Relaxed structures from a DFT study of an adatom of Al on free-standing monolayer phosphorene

They can include metastable forms and reference structures, such as a clean host or a free molecule. Learned potentials proposed many of the starting structures, and made any amorphous part.

A slab (AlP144, charge -1), relaxed in HSE06:
145
Lattice="19.7035 0 0 0 27.4992 0 0 0 18" pbc="T T F"
P 18.116 25.526 7.03
P 11.465 2.828 7.149
P 13.019 4.404 7.129
P 0.01 27.023 7.105
P 8.161 2.745 7.204
P 14.649 2.869 7.218
P 6.489 4.182 7.241
P 9.781 4.238 7.213
P 16.375 4.234 7.243
P 0.073 22.43 7.234
P 3.328 22.457 7.237
P 1.675 25.579 7.175
P 4.977 25.592 7.192
P 8.27 25.614 7.228
P 3.317 27.05 7.189
P 6.613 27.072 7.2
P 9.904 27.098 7.211
P 1.568 2.62 7.337
P 17.904 2.635 7.345
P 4.867 2.689 7.253
P 3.189 4.119 7.297
P 1.588 7.284 7.312
P 4.869 7.306 7.301
P 8.156 7.34 7.275
P 11.421 7.346 7.265
P 14.725 7.302 7.292
P 18.023 7.285 7.315
P 3.222 8.761 7.329
P 6.502 8.788 7.318
P 9.783 8.83 7.302
P 13.09 8.789 7.302
P 16.383 8.758 7.321
P 19.659 8.759 7.331
P 4.903 11.885 7.349
P 11.474 11.878 7.347
P 14.76 11.874 7.347
P 18.043 11.875 7.35
P 1.657 16.443 7.338
P 4.948 16.441 7.342
P 18.069 16.448 7.344
P 0.014 17.911 7.327
P 3.306 17.908 7.325
P 6.59 17.913 7.333
P 9.873 17.92 7.348
P 16.431 17.921 7.344
P 1.713 20.952 7.252
P 4.986 21.007 7.283
P 8.274 21.031 7.307
P 18.092 21.008 7.291
P 11.553 21.051 7.336
P 14.825 21.067 7.348
P 6.622 22.485 7.266
P 9.908 22.513 7.302
P 13.183 22.533 7.345
P 16.483 22.519 7.325
P 14.815 25.619 7.285
P 11.582 25.67 7.289
P 13.225 27.145 7.297
P 19.598 4.052 7.353
P 1.622 11.88 7.351
P 8.186 11.885 7.351
P 9.835 13.348 7.358
P 13.12 13.343 7.359
P 16.403 13.342 7.359
P 19.684 13.345 7.357
P 3.263 13.351 7.356
P 6.547 13.354 7.357
P 8.232 16.449 7.351
P 11.514 16.454 7.359
P 14.789 16.453 7.357
P 13.154 17.926 7.353
P 16.524 26.996 7.389
P 18.197 24.778 9.147
P 19.602 0.328 9.212
P 11.526 1.966 9.222
P 3.316 0.307 9.286
P 6.594 0.401 9.275
P 9.894 0.492 9.25
P 13.241 0.614 9.325
P 4.914 1.822 9.309
P 8.203 1.9 9.266
P 14.749 2.191 9.265
P 6.517 4.989 9.323
P 9.799 5.02 9.305
P 13.051 5 9.267
P 16.351 4.974 9.343
P 8.147 6.47 9.332
P 11.43 6.5 9.323
P 0.093 23.262 9.297
P 3.326 23.334 9.295
P 6.617 23.347 9.324
P 1.674 24.794 9.271
P 4.966 24.799 9.277
P 8.25 24.828 9.318
P 1.63 1.715 9.381
P 17.93 1.777 9.418
P 3.225 4.961 9.363
P 19.631 4.952 9.399
P 1.575 6.417 9.374
P 4.862 6.438 9.359
P 18.002 6.439 9.382
P 14.71 6.453 9.352
P 3.245 9.574 9.411
P 6.527 9.582 9.407
P 9.804 9.587 9.398
P 13.097 9.565 9.396
P 16.386 9.56 9.406
P 19.671 9.569 9.412
P 1.606 11.043 9.422
P 4.885 11.046 9.42
P 11.461 11.043 9.418
P 14.745 11.031 9.416
P 18.027 11.034 9.42
P 8.165 11.059 9.424
P 3.281 14.173 9.432
P 6.565 14.169 9.435
P 9.85 14.166 9.436
P 13.134 14.162 9.438
P 16.418 14.166 9.436
P 19.701 14.171 9.432
P 1.64 15.642 9.423
P 4.927 15.641 9.426
P 8.21 15.637 9.432
P 11.496 15.634 9.437
P 14.777 15.633 9.435
P 18.059 15.639 9.426
P 3.323 18.745 9.394
P 0.034 18.751 9.394
P 6.603 18.758 9.4
P 9.884 18.762 9.417
P 13.169 18.767 9.424
P 16.454 18.76 9.414
P 1.683 20.213 9.355
P 4.959 20.222 9.374
P 8.243 20.23 9.393
P 11.526 20.234 9.415
P 14.817 20.234 9.42
P 18.101 20.225 9.382
P 9.904 23.376 9.364
P 13.181 23.377 9.415
P 16.492 23.379 9.392
P 11.541 24.858 9.373
P 14.832 24.852 9.367
P 16.625 27.496 9.544
Al 18.431 26.427 10.97

A slab (AlP144, charge -2, net moment 1 μB), relaxed in r2SCAN+rVV10:
145
Lattice="19.7268 0 0 0 27.5215 0 0 0 18" pbc="T T F"
P 0.003 27.024 7.186
P 0.004 13.35 7.445
P 3.29 13.349 7.441
P 6.581 13.347 7.435
P 9.868 13.349 7.436
P 13.155 13.348 7.437
P 16.445 13.35 7.443
P 1.643 16.483 7.42
P 4.934 16.471 7.41
P 8.227 16.457 7.404
P 11.508 16.457 7.405
P 14.801 16.471 7.412
P 18.091 16.483 7.422
P 3.292 17.945 7.403
P 6.584 17.932 7.404
P 9.867 17.931 7.395
P 13.15 17.932 7.406
P 16.442 17.945 7.406
P 0.004 17.957 7.414
P 4.953 21.022 7.395
P 14.78 21.019 7.396
P 1.642 21.088 7.424
P 8.221 21.056 7.404
P 11.513 21.056 7.405
P 18.091 21.089 7.425
P 3.32 22.519 7.425
P 6.574 22.519 7.413
P 9.867 22.524 7.416
P 13.161 22.517 7.414
P 16.411 22.517 7.426
P 0.003 22.566 7.424
P 1.705 25.585 7.362
P 18.031 25.581 7.361
P 4.942 7.299 7.545
P 8.224 7.292 7.539
P 11.512 7.293 7.54
P 14.795 7.299 7.547
P 0.005 8.759 7.538
P 3.29 8.76 7.53
P 6.587 8.768 7.509
P 9.868 8.759 7.512
P 13.15 8.768 7.51
P 16.446 8.76 7.531
P 1.647 11.881 7.47
P 4.935 11.881 7.461
P 8.226 11.879 7.455
P 11.51 11.879 7.456
P 14.801 11.881 7.463
P 18.088 11.881 7.471
P 4.921 25.691 7.502
P 8.225 25.668 7.47
P 11.511 25.667 7.47
P 14.814 25.687 7.503
P 3.259 27.14 7.526
P 6.581 27.141 7.528
P 9.868 27.137 7.515
P 13.156 27.139 7.528
P 16.475 27.136 7.522
P 4.925 2.705 7.633
P 8.22 2.712 7.597
P 11.517 2.712 7.597
P 14.812 2.704 7.634
P 6.569 4.173 7.606
P 9.869 4.177 7.589
P 13.168 4.173 7.607
P 1.648 7.29 7.586
P 18.088 7.29 7.586
P 0.005 4.222 7.689
P 3.28 4.17 7.65
P 16.457 4.169 7.651
P 1.607 2.721 7.766
P 18.13 2.721 7.766
P 0.004 14.2 9.534
P 3.29 14.199 9.529
P 6.579 14.194 9.525
P 9.867 14.186 9.53
P 13.156 14.194 9.527
P 16.445 14.199 9.531
P 1.648 15.668 9.524
P 4.936 15.664 9.514
P 8.226 15.656 9.511
P 11.508 15.656 9.512
P 14.799 15.664 9.516
P 18.088 15.668 9.525
P 0.004 18.779 9.517
P 3.283 18.78 9.497
P 6.58 18.753 9.501
P 9.867 18.756 9.493
P 13.153 18.752 9.503
P 16.451 18.779 9.5
P 4.942 20.231 9.497
P 8.223 20.221 9.498
P 11.511 20.22 9.5
P 14.792 20.23 9.498
P 1.644 20.254 9.524
P 18.09 20.254 9.526
P 3.29 23.332 9.522
P 6.565 23.331 9.52
P 9.867 23.324 9.518
P 13.17 23.331 9.521
P 16.445 23.331 9.523
P 8.219 24.785 9.542
P 11.517 24.784 9.541
P 1.578 24.86 9.529
P 18.158 24.861 9.53
Al 0.001 26.828 9.518
P 6.593 0.367 9.645
P 9.869 0.389 9.636
P 13.144 0.365 9.644
P 0.005 9.631 9.614
P 3.297 9.631 9.608
P 6.583 9.625 9.594
P 9.868 9.624 9.597
P 13.153 9.625 9.595
P 16.439 9.631 9.61
P 1.651 11.096 9.584
P 4.942 11.096 9.573
P 8.226 11.092 9.57
P 11.51 11.092 9.57
P 14.794 11.096 9.575
P 18.085 11.096 9.585
P 0.003 23.319 9.571
P 4.923 24.794 9.566
P 14.813 24.794 9.569
P 3.235 0.431 9.686
P 16.503 0.43 9.683
P 4.947 1.824 9.711
P 14.791 1.822 9.71
P 8.224 1.854 9.681
P 11.514 1.854 9.681
P 6.581 5.037 9.688
P 9.868 5.032 9.675
P 13.156 5.037 9.689
P 3.311 5.066 9.723
P 16.425 5.066 9.723
P 1.667 6.538 9.711
P 4.954 6.526 9.658
P 8.227 6.502 9.654
P 11.51 6.501 9.654
P 14.782 6.526 9.66
P 18.07 6.538 9.711
P 0.005 5.08 9.759
P 1.826 2.141 9.92
P 17.911 2.14 9.921
P 0.006 1.241 10.814

A slab (AlP144, charge +1), relaxed in HSE06:
145
Lattice="19.7035 0 0 0 27.4992 0 0 0 18" pbc="T T F"
P 1.732 25.577 7.117
P 17.963 25.576 7.118
P 19.699 26.954 7.268
P 19.699 22.344 7.43
P 8.213 25.612 7.536
P 11.483 25.612 7.537
P 4.923 25.67 7.495
P 14.772 25.67 7.497
P 3.27 27.143 7.462
P 6.59 27.109 7.53
P 9.848 27.091 7.549
P 13.105 27.109 7.531
P 16.425 27.143 7.463
P 8.201 2.712 7.645
P 11.495 2.712 7.647
P 1.687 20.943 7.599
P 18.008 20.943 7.601
P 3.278 22.472 7.613
P 6.566 22.495 7.616
P 9.848 22.488 7.621
P 13.13 22.495 7.618
P 16.418 22.472 7.615
P 4.906 2.697 7.673
P 14.79 2.696 7.677
P 3.258 4.159 7.737
P 6.547 4.17 7.692
P 9.848 4.182 7.674
P 13.15 4.17 7.695
P 16.436 4.16 7.74
P 4.924 7.3 7.739
P 8.204 7.294 7.733
P 11.493 7.294 7.734
P 14.772 7.299 7.743
P 19.699 17.894 7.745
P 4.928 21.022 7.674
P 8.204 21.02 7.67
P 11.492 21.02 7.672
P 14.767 21.022 7.677
P 1.59 2.706 7.807
P 18.105 2.707 7.807
P 19.7 4.212 7.767
P 1.636 7.291 7.782
P 18.059 7.291 7.783
P 3.276 8.762 7.771
P 6.566 8.77 7.751
P 9.848 8.761 7.754
P 13.13 8.77 7.754
P 16.419 8.762 7.774
P 19.699 8.761 7.783
P 1.639 11.874 7.794
P 4.925 11.877 7.789
P 8.209 11.88 7.787
P 11.488 11.88 7.789
P 14.771 11.877 7.793
P 18.056 11.874 7.796
P 3.281 13.343 7.797
P 6.566 13.347 7.797
P 13.13 13.347 7.8
P 16.415 13.343 7.8
P 19.699 13.341 7.799
P 9.848 13.35 7.796
P 1.645 16.434 7.767
P 4.93 16.442 7.779
P 14.765 16.442 7.782
P 18.05 16.434 7.769
P 8.208 16.456 7.783
P 11.488 16.456 7.785
P 3.286 17.904 7.755
P 6.563 17.92 7.762
P 9.848 17.925 7.764
P 13.133 17.92 7.765
P 16.409 17.904 7.758
P 1.593 24.811 9.194
P 18.103 24.81 9.195
P 19.7 23.33 9.416
P 6.584 0.337 9.636
P 13.11 0.337 9.638
P 3.217 0.352 9.628
P 9.848 0.367 9.65
P 16.479 0.351 9.63
P 8.207 24.838 9.634
P 11.488 24.838 9.635
P 4.926 24.884 9.589
P 14.77 24.884 9.592
Al 19.699 26.729 9.605
P 4.917 1.765 9.707
P 8.204 1.833 9.698
P 11.491 1.833 9.7
P 14.778 1.764 9.71
P 1.632 20.244 9.719
P 18.064 20.244 9.721
P 3.267 23.431 9.664
P 6.547 23.386 9.662
P 9.847 23.363 9.675
P 13.149 23.387 9.665
P 16.429 23.431 9.666
P 3.296 4.988 9.817
P 6.562 4.967 9.781
P 9.847 4.963 9.767
P 13.133 4.966 9.784
P 16.401 4.988 9.82
P 19.7 5.006 9.843
P 8.207 6.433 9.796
P 11.488 6.432 9.798
P 4.935 6.453 9.804
P 14.76 6.453 9.808
P 6.567 9.566 9.84
P 9.848 9.562 9.841
P 13.129 9.566 9.843
P 3.28 18.783 9.811
P 6.565 18.791 9.821
P 9.848 18.798 9.822
P 13.13 18.791 9.824
P 16.416 18.783 9.813
P 19.7 18.772 9.796
P 4.92 20.258 9.775
P 8.203 20.267 9.776
P 11.492 20.267 9.777
P 14.776 20.258 9.777
P 1.813 2.036 9.925
P 17.882 2.037 9.925
P 1.657 6.463 9.858
P 18.039 6.463 9.86
P 3.284 9.571 9.853
P 16.412 9.571 9.857
P 19.7 9.575 9.862
P 1.642 11.042 9.867
P 4.928 11.039 9.86
P 8.209 11.035 9.857
P 11.486 11.035 9.858
P 14.768 11.039 9.864
P 18.055 11.042 9.869
P 3.282 14.171 9.873
P 6.568 14.171 9.874
P 9.848 14.176 9.874
P 13.128 14.171 9.877
P 16.414 14.171 9.876
P 19.7 14.17 9.873
P 1.639 15.64 9.856
P 4.925 15.641 9.864
P 8.206 15.647 9.867
P 11.489 15.647 9.869
P 14.771 15.641 9.867
P 18.058 15.64 9.857
P 19.7 1.136 10.883

A slab (AlP144, net moment 1 μB), relaxed in HSE06:
145
Lattice="19.7035 0 0 0 27.4992 0 0 0 18" pbc="T T F"
P 0 27.106 7.025
P 1.633 25.646 7.117
P 18.071 25.646 7.118
P -0.001 22.472 7.202
P 4.929 25.614 7.196
P 8.214 25.613 7.225
P 11.49 25.613 7.225
P 14.775 25.613 7.196
P 3.296 27.099 7.176
P 6.572 27.087 7.217
P 9.852 27.087 7.232
P 13.132 27.087 7.217
P 16.408 27.098 7.177
P 1.642 2.715 7.276
P 4.919 2.7 7.284
P 8.21 2.703 7.279
P 11.495 2.703 7.28
P 14.785 2.699 7.285
P 18.063 2.713 7.277
P 0 4.184 7.293
P 3.289 4.182 7.302
P 6.563 4.169 7.305
P 9.852 4.173 7.303
P 13.142 4.168 7.306
P 16.416 4.18 7.303
P 1.643 7.286 7.341
P 4.924 7.281 7.343
P 8.209 7.281 7.342
P 11.495 7.281 7.342
P 14.78 7.281 7.343
P 18.061 7.286 7.341
P 6.567 8.75 7.35
P 9.852 8.748 7.35
P 0 8.754 7.347
P 3.286 8.754 7.349
P 16.418 8.754 7.349
P 4.928 16.446 7.334
P 8.21 16.449 7.334
P 11.493 16.449 7.334
P 14.774 16.446 7.334
P 1.642 16.453 7.336
P 18.061 16.453 7.335
P 0 17.922 7.325
P 3.288 17.917 7.322
P 6.566 17.92 7.323
P 9.851 17.918 7.321
P 13.137 17.92 7.323
P 16.415 17.917 7.321
P 1.659 21.02 7.267
P 4.926 21.023 7.282
P 8.205 21.03 7.28
P 11.498 21.029 7.28
P 14.777 21.021 7.28
P 18.044 21.019 7.266
P 3.286 22.503 7.278
P 6.561 22.499 7.263
P 9.851 22.496 7.261
P 13.142 22.499 7.262
P 16.416 22.502 7.277
P 13.137 8.749 7.35
P 1.642 11.868 7.356
P 4.926 11.866 7.356
P 8.209 11.866 7.355
P 11.494 11.866 7.355
P 14.778 11.866 7.356
P 18.061 11.868 7.356
P 0 13.336 7.352
P 3.285 13.336 7.352
P 6.568 13.335 7.353
P 9.852 13.334 7.352
P 13.136 13.335 7.353
P 16.419 13.336 7.352
P 0.001 0.364 9.141
P 1.542 24.871 9.218
P 18.161 24.872 9.22
P 3.272 0.352 9.28
P 6.566 0.374 9.309
P 9.852 0.382 9.321
P 13.138 0.373 9.31
P 16.432 0.351 9.281
P 1.637 1.838 9.335
P 4.913 1.831 9.343
P 8.206 1.848 9.341
P 11.498 1.848 9.342
P 14.791 1.83 9.345
P 18.067 1.837 9.336
P -0.001 23.287 9.27
P 9.852 23.342 9.327
P 3.256 23.399 9.338
P 6.546 23.356 9.326
P 13.157 23.355 9.325
P 16.446 23.396 9.337
P 4.915 24.84 9.29
P 8.205 24.81 9.309
P 11.498 24.809 9.309
P 14.789 24.838 9.29
P 0 4.97 9.383
P 3.281 4.973 9.391
P 6.566 4.967 9.392
P 9.852 4.966 9.391
P 13.138 4.967 9.393
P 16.423 4.972 9.391
P 1.64 6.443 9.41
P 4.926 6.44 9.413
P 8.21 6.436 9.41
P 11.494 6.436 9.411
P 14.778 6.44 9.413
P 18.065 6.443 9.41
P 0 9.571 9.427
P 3.284 9.571 9.428
P 6.568 9.57 9.428
P 9.852 9.567 9.428
P 13.136 9.57 9.428
P 16.42 9.571 9.428
P 1.642 11.041 9.432
P 4.927 11.04 9.432
P 8.211 11.039 9.431
P 11.493 11.039 9.431
P 14.777 11.04 9.432
P 18.062 11.041 9.432
P 0 14.17 9.426
P 3.283 14.17 9.425
P 6.568 14.168 9.426
P 9.852 14.165 9.425
P 13.135 14.168 9.426
P 16.421 14.17 9.425
P 1.641 15.641 9.418
P 4.926 15.638 9.417
P 8.211 15.637 9.415
P 11.492 15.637 9.415
P 14.777 15.638 9.417
P 18.062 15.641 9.418
P 0 18.77 9.392
P 3.278 18.774 9.386
P 6.564 18.766 9.39
P 9.851 18.767 9.388
P 13.139 18.766 9.39
P 16.425 18.774 9.386
P 1.636 20.246 9.363
P 4.923 20.239 9.371
P 8.207 20.235 9.368
P 11.496 20.234 9.367
P 14.78 20.239 9.37
P 18.067 20.246 9.362
Al 0.002 26.086 10.975

A slab (AlP144, charge -1), relaxed in HSE06:
145
Lattice="19.7035 0 0 0 27.4992 0 0 0 18" pbc="T T F"
P 18.008 25.503 7.098
P 1.731 20.931 7.214
P 18.051 20.978 7.246
P 0.061 22.375 7.188
P 4.91 11.856 7.348
P 8.194 11.858 7.347
P 11.48 11.851 7.345
P 3.267 13.321 7.322
P 6.553 13.326 7.32
P 9.841 13.323 7.32
P 13.126 13.317 7.322
P 16.408 13.312 7.326
P 19.688 13.313 7.325
P 1.656 16.421 7.263
P 4.948 16.422 7.274
P 8.226 16.433 7.282
P 11.501 16.438 7.286
P 14.776 16.433 7.281
P 18.06 16.424 7.265
P 0.008 17.886 7.253
P 3.305 17.887 7.261
P 6.585 17.9 7.273
P 9.863 17.91 7.281
P 13.141 17.909 7.285
P 16.421 17.898 7.27
P 4.986 21.016 7.29
P 14.772 21.027 7.312
P 8.253 21.054 7.314
P 11.522 21.06 7.327
P 3.328 22.46 7.301
P 6.604 22.513 7.328
P 16.428 22.479 7.339
P 1.737 25.554 7.256
P 8.172 7.309 7.445
P 11.441 7.305 7.447
P 6.527 8.771 7.424
P 9.807 8.789 7.417
P 13.108 8.75 7.426
P 1.627 11.848 7.357
P 14.764 11.844 7.351
P 18.047 11.842 7.359
P 9.887 22.532 7.355
P 13.162 22.532 7.368
P 8.25 25.643 7.424
P 4.925 25.689 7.439
P 0 26.889 7.382
P 8.167 2.733 7.531
P 11.481 2.796 7.494
P 6.499 4.172 7.547
P 9.8 4.21 7.515
P 13.06 4.348 7.456
P 1.602 7.261 7.526
P 4.892 7.291 7.469
P 14.743 7.267 7.488
P 18.036 7.25 7.542
P 3.235 8.739 7.452
P 16.399 8.723 7.461
P 19.666 8.728 7.475
P 11.572 25.706 7.49
P 14.817 25.709 7.538
P 3.255 27.134 7.517
P 6.601 27.114 7.475
P 9.885 27.127 7.473
P 4.868 2.695 7.598
P 14.687 2.819 7.603
P 3.208 4.146 7.62
P 16.413 4.189 7.636
P 13.2 27.193 7.605
P 16.542 27.075 7.734
P 1.562 2.673 7.795
P 19.62 4.119 7.752
P 17.992 2.654 7.911
P 18.176 24.591 9.109
P 0.021 18.701 9.327
P 3.315 18.699 9.339
P 16.438 18.712 9.349
P 1.67 20.16 9.303
P 18.088 20.172 9.324
P 0.085 23.148 9.257
P 1.655 24.687 9.29
P 4.901 11.095 9.447
P 8.182 11.104 9.447
P 11.471 11.087 9.443
P 14.75 11.081 9.45
P 3.281 14.173 9.385
P 6.567 14.168 9.387
P 9.85 14.166 9.387
P 13.132 14.166 9.388
P 16.416 14.169 9.388
P 19.7 14.173 9.385
P 1.64 15.639 9.354
P 4.927 15.637 9.363
P 8.211 15.634 9.368
P 11.492 15.634 9.37
P 14.774 15.634 9.366
P 18.058 15.638 9.355
P 6.597 18.711 9.354
P 9.87 18.723 9.362
P 13.146 18.714 9.37
P 4.953 20.173 9.357
P 8.23 20.189 9.375
P 11.512 20.19 9.386
P 14.793 20.177 9.374
P 3.326 23.242 9.405
P 16.456 23.246 9.446
P 6.599 23.293 9.421
P 9.871 0.456 9.543
P 8.168 6.528 9.539
P 11.44 6.547 9.542
P 3.261 9.626 9.501
P 6.543 9.631 9.484
P 9.818 9.631 9.481
P 13.106 9.613 9.485
P 16.392 9.615 9.508
P 19.681 9.626 9.517
P 1.62 11.093 9.459
P 18.034 11.086 9.461
P 9.886 23.306 9.451
P 13.163 23.286 9.473
P 4.941 24.739 9.463
P 14.819 24.747 9.539
P 8.237 24.767 9.475
P 11.532 24.776 9.523
P 6.603 0.371 9.568
P 4.936 1.796 9.649
P 8.201 1.879 9.59
P 11.493 1.936 9.57
P 14.725 2.126 9.643
P 6.533 5.057 9.596
P 9.809 5.068 9.576
P 13.064 5.054 9.561
P 1.625 6.535 9.638
P 4.899 6.531 9.564
P 14.708 6.528 9.59
P 3.248 0.38 9.661
P 13.199 0.572 9.662
P 3.265 5.063 9.66
P 16.351 5.061 9.686
P 18 6.536 9.659
Al 19.107 26.926 9.668
P 19.666 5.083 9.753
P 16.868 0.009 9.88
P 1.87 2.097 9.917
P 17.789 2.05 10.063
P 0.078 1.272 10.902

A slab (AlP144, net moment 1 μB), relaxed in HSE06:
145
Lattice="19.7035 0 0 0 27.4992 0 0 0 18" pbc="T T F"
P 17.987 25.51 7.102
P 0.026 22.389 7.342
P 1.711 25.577 7.313
P 1.695 20.95 7.405
P 18.041 20.969 7.417
P 19.671 26.923 7.358
P 1.655 16.42 7.503
P 4.941 16.424 7.511
P 8.219 16.433 7.514
P 11.498 16.433 7.515
P 14.777 16.426 7.511
P 18.063 16.419 7.501
P 0.007 17.883 7.481
P 3.297 17.889 7.49
P 6.577 17.9 7.495
P 9.858 17.905 7.498
P 13.14 17.9 7.499
P 16.422 17.89 7.49
P 4.946 21.015 7.464
P 8.216 21.029 7.472
P 11.497 21.027 7.474
P 14.762 21.001 7.461
P 3.296 22.471 7.45
P 6.574 22.499 7.463
P 9.857 22.499 7.469
P 13.14 22.495 7.466
P 16.411 22.458 7.453
P 8.206 25.635 7.498
P 11.494 25.636 7.488
P 14.771 25.645 7.462
P 4.901 25.693 7.513
P 9.85 27.106 7.532
P 13.134 27.114 7.514
P 16.459 27.076 7.509
P 8.211 2.706 7.64
P 11.512 2.717 7.628
P 9.857 4.172 7.646
P 13.151 4.192 7.647
P 4.936 7.288 7.636
P 8.214 7.283 7.629
P 11.5 7.283 7.628
P 14.776 7.288 7.637
P 0.006 8.745 7.648
P 16.429 8.746 7.636
P 3.289 8.752 7.635
P 6.578 8.758 7.615
P 9.857 8.75 7.615
P 13.135 8.76 7.612
P 1.649 11.849 7.583
P 18.067 11.849 7.583
P 4.934 11.854 7.578
P 8.218 11.856 7.574
P 11.498 11.855 7.574
P 14.782 11.852 7.577
P 0.006 13.317 7.559
P 3.29 13.32 7.558
P 6.575 13.324 7.556
P 9.858 13.326 7.555
P 13.141 13.322 7.556
P 16.426 13.318 7.558
P 6.576 27.121 7.552
P 3.241 27.152 7.56
P 4.915 2.697 7.683
P 14.794 2.711 7.669
P 0.015 4.232 7.746
P 3.275 4.167 7.712
P 6.558 4.164 7.668
P 16.434 4.187 7.703
P 1.65 7.28 7.683
P 18.069 7.275 7.683
P 1.605 2.717 7.801
P 18.109 2.748 7.839
P 18.107 24.679 9.163
P 0.03 23.252 9.387
P 1.62 24.768 9.372
P 0.008 18.73 9.545
P 1.65 20.196 9.504
P 4.935 20.207 9.547
P 14.782 20.204 9.545
P 18.073 20.2 9.511
P 3.278 23.308 9.533
P 6.562 23.32 9.541
P 9.857 23.315 9.547
P 13.147 23.319 9.543
P 16.416 23.311 9.533
P 14.783 24.803 9.526
P 9.867 0.371 9.632
P 13.157 0.355 9.616
P 0.007 14.17 9.623
P 3.292 14.17 9.623
P 6.577 14.169 9.623
P 9.858 14.17 9.623
P 13.14 14.169 9.623
P 16.425 14.17 9.623
P 1.649 15.638 9.594
P 4.935 15.637 9.6
P 8.217 15.64 9.603
P 11.499 15.639 9.603
P 14.782 15.637 9.6
P 18.067 15.638 9.593
P 3.296 18.734 9.558
P 6.578 18.741 9.565
P 9.857 18.748 9.567
P 13.136 18.739 9.571
P 16.427 18.737 9.557
P 8.214 20.216 9.554
P 11.5 20.215 9.556
P 4.915 24.784 9.556
P 8.211 24.782 9.561
P 11.5 24.785 9.555
Al 18.988 26.995 9.61
P 16.665 0.286 9.651
P 3.228 0.39 9.704
P 6.593 0.351 9.656
P 4.935 1.794 9.73
P 8.224 1.836 9.696
P 11.521 1.828 9.68
P 14.802 1.805 9.697
P 6.575 5.008 9.735
P 9.859 5.001 9.718
P 13.141 5.005 9.726
P 4.948 6.495 9.721
P 8.22 6.472 9.712
P 11.497 6.473 9.711
P 14.762 6.5 9.722
P 0.006 9.604 9.707
P 3.296 9.603 9.699
P 6.578 9.599 9.685
P 9.857 9.595 9.683
P 13.137 9.597 9.683
P 16.421 9.6 9.699
P 1.652 11.07 9.676
P 4.938 11.071 9.669
P 8.219 11.067 9.663
P 11.496 11.066 9.664
P 14.778 11.066 9.668
P 18.063 11.069 9.676
P 3.308 5.032 9.777
P 16.401 5.033 9.771
P 0.012 5.057 9.806
P 1.674 6.515 9.782
P 18.046 6.506 9.78
P 1.839 2.1 9.928
P 17.883 2.182 9.983
P 0.013 1.282 10.898

A slab (AlP144, charge +1), relaxed in rev-vdW-DF2:
145
Lattice="19.8523 0 0 0 27.2467 0 0 0 18" pbc="T T F"
P 1.66 25.379 7.024
P 18.192 25.379 7.024
P 0 26.853 6.975
P 0 22.238 7.14
P 3.329 26.865 7.127
P 16.523 26.865 7.127
P 4.978 25.357 7.174
P 8.279 25.354 7.227
P 11.573 25.354 7.227
P 14.874 25.357 7.174
P 6.632 26.857 7.201
P 9.926 26.855 7.225
P 13.22 26.857 7.201
P 1.65 2.669 7.25
P 4.96 2.654 7.267
P 8.272 2.66 7.265
P 11.58 2.66 7.265
P 14.892 2.654 7.267
P 18.203 2.669 7.25
P 6.612 4.15 7.293
P 13.24 4.15 7.293
P 0 4.166 7.275
P 3.31 4.153 7.285
P 9.926 4.157 7.289
P 16.542 4.153 7.285
P 1.655 7.206 7.342
P 4.963 7.199 7.343
P 8.27 7.193 7.345
P 11.582 7.193 7.345
P 14.89 7.199 7.343
P 18.197 7.206 7.342
P 0 8.699 7.349
P 1.66 16.274 7.348
P 18.192 16.274 7.348
P 0 17.762 7.339
P 3.314 17.768 7.347
P 16.538 17.768 7.348
P 1.687 20.783 7.256
P 4.956 20.845 7.316
P 8.269 20.823 7.31
P 11.583 20.823 7.31
P 14.896 20.845 7.316
P 18.166 20.783 7.256
P 3.295 22.328 7.292
P 6.62 22.325 7.287
P 9.926 22.317 7.286
P 13.233 22.325 7.288
P 16.557 22.328 7.292
P 3.311 8.696 7.352
P 6.619 8.69 7.356
P 9.926 8.685 7.357
P 13.233 8.69 7.356
P 16.541 8.696 7.352
P 1.656 11.741 7.37
P 4.967 11.741 7.373
P 8.274 11.741 7.375
P 11.578 11.741 7.375
P 14.886 11.741 7.373
P 18.196 11.741 7.371
P 0 13.233 7.371
P 3.312 13.234 7.373
P 6.621 13.235 7.377
P 9.926 13.237 7.377
P 13.232 13.235 7.377
P 16.541 13.234 7.373
P 4.97 16.28 7.36
P 8.273 16.295 7.366
P 11.58 16.295 7.366
P 14.882 16.28 7.361
P 6.615 17.784 7.357
P 9.926 17.789 7.361
P 13.237 17.785 7.357
P 0 0.356 9.134
P 0 23.067 9.23
P 1.585 24.626 9.167
P 18.268 24.626 9.168
P 3.302 0.31 9.283
P 6.622 0.348 9.342
P 13.23 0.348 9.343
P 16.55 0.31 9.284
P 4.967 24.657 9.328
P 14.885 24.657 9.329
P 9.926 0.364 9.361
P 1.666 1.821 9.357
P 4.949 1.819 9.374
P 14.904 1.82 9.374
P 18.186 1.821 9.357
P 8.268 1.855 9.378
P 11.585 1.855 9.378
P 0 4.903 9.414
P 3.304 4.898 9.423
P 6.613 4.892 9.432
P 9.926 4.891 9.43
P 13.239 4.892 9.432
P 16.548 4.898 9.423
P 1.648 20.067 9.404
P 4.955 20.081 9.448
P 8.268 20.085 9.45
P 11.584 20.085 9.45
P 14.898 20.081 9.448
P 18.205 20.067 9.404
P 6.605 23.139 9.397
P 9.926 23.122 9.4
P 13.247 23.139 9.397
P 3.292 23.186 9.407
P 16.56 23.186 9.408
P 8.273 24.623 9.371
P 11.579 24.622 9.372
P 1.654 6.396 9.455
P 4.961 6.389 9.458
P 8.27 6.386 9.46
P 11.582 6.386 9.46
P 14.891 6.389 9.457
P 18.198 6.396 9.455
P 0 9.461 9.479
P 3.309 9.46 9.482
P 6.618 9.456 9.486
P 9.926 9.453 9.487
P 13.234 9.456 9.486
P 16.543 9.46 9.482
P 8.274 10.95 9.496
P 11.579 10.95 9.496
P 1.655 10.955 9.492
P 4.965 10.953 9.494
P 14.887 10.953 9.494
P 18.197 10.955 9.492
P 0 14.018 9.493
P 3.31 14.019 9.495
P 6.62 14.02 9.5
P 9.926 14.025 9.499
P 13.232 14.02 9.5
P 16.543 14.019 9.495
P 1.654 15.513 9.479
P 4.965 15.513 9.489
P 8.271 15.519 9.493
P 11.581 15.519 9.494
P 14.888 15.513 9.489
P 18.198 15.513 9.479
P 0 18.57 9.45
P 3.306 18.579 9.461
P 6.613 18.589 9.474
P 9.926 18.591 9.478
P 13.239 18.589 9.474
P 16.546 18.58 9.462
Al 0 25.825 11.025
